Relaxed crystal structures

CeNi2Si2 (I4/mmm), relaxed in PBE:
{"group": "I4/mmm", "cell": {"a": 4.038, "c": 9.537}, "sites": [["Ce", "2a", 0, 0, 0], ["Ni", "4d", 0, 0.5, 0.25], ["Si", "4e", 0, 0, 0.3721]]}

SmRh2Si2 (I4/mmm), relaxed in PBE:
{"group": "I4/mmm", "cell": {"a": 4.085, "c": 10.101}, "sites": [["Sm", "2a", 0, 0, 0], ["Rh", "4d", 0, 0.5, 0.25], ["Si", "4e", 0, 0, 0.3766]]}

SmIr2Si2 (I4/mmm), relaxed in PBE:
{"group": "I4/mmm", "cell": {"a": 4.098, "c": 10.104}, "sites": [["Sm", "2a", 0, 0, 0], ["Ir", "4d", 0, 0.5, 0.25], ["Si", "4e", 0, 0, 0.377]]}

SmPt2Si2 (I4/mmm), relaxed in PBE:
{"group": "I4/mmm", "cell": {"a": 4.222, "c": 9.944}, "sites": [["Sm", "2a", 0, 0, 0], ["Pt", "4d", 0, 0.5, 0.25], ["Si", "4e", 0, 0, 0.3806]]}

TbRh2Si2 (I4/mmm), relaxed in PBE:
{"group": "I4/mmm", "cell": {"a": 4.063, "c": 10.009}, "sites": [["Tb", "2a", 0, 0, 0], ["Rh", "4d", 0, 0.5, 0.25], ["Si", "4e", 0, 0, 0.3779]]}

YRh2Si2 (I4/mmm), relaxed in PBE:
{"group": "I4/mmm", "cell": {"a": 4.059, "c": 9.997}, "sites": [["Y", "2a", 0, 0, 0], ["Rh", "4d", 0, 0.5, 0.25], ["Si", "4e", 0, 0, 0.3781]]}

EuRh2Si2 (I4/mmm), relaxed in PBE:
{"group": "I4/mmm", "cell": {"a": 4.106, "c": 10.224}, "sites": [["Eu", "2a", 0, 0, 0], ["Rh", "4d", 0, 0.5, 0.25], ["Si", "4e", 0, 0, 0.3726]]}

SmPt2Si2 (I4/mmm), relaxed in PBE:
{"group": "I4/mmm", "cell": {"a": 4.292, "c": 9.896}, "sites": [["Sm", "2a", 0, 0, 0], ["Si", "4d", 0, 0.5, 0.25], ["Pt", "4e", 0, 0, 0.3633]]}

LaPt2Si2 (I4/mmm), relaxed in PBE:
{"group": "I4/mmm", "cell": {"a": 4.349, "c": 10.006}, "sites": [["La", "2a", 0, 0, 0], ["Si", "4d", 0, 0.5, 0.25], ["Pt", "4e", 0, 0, 0.3614]]}
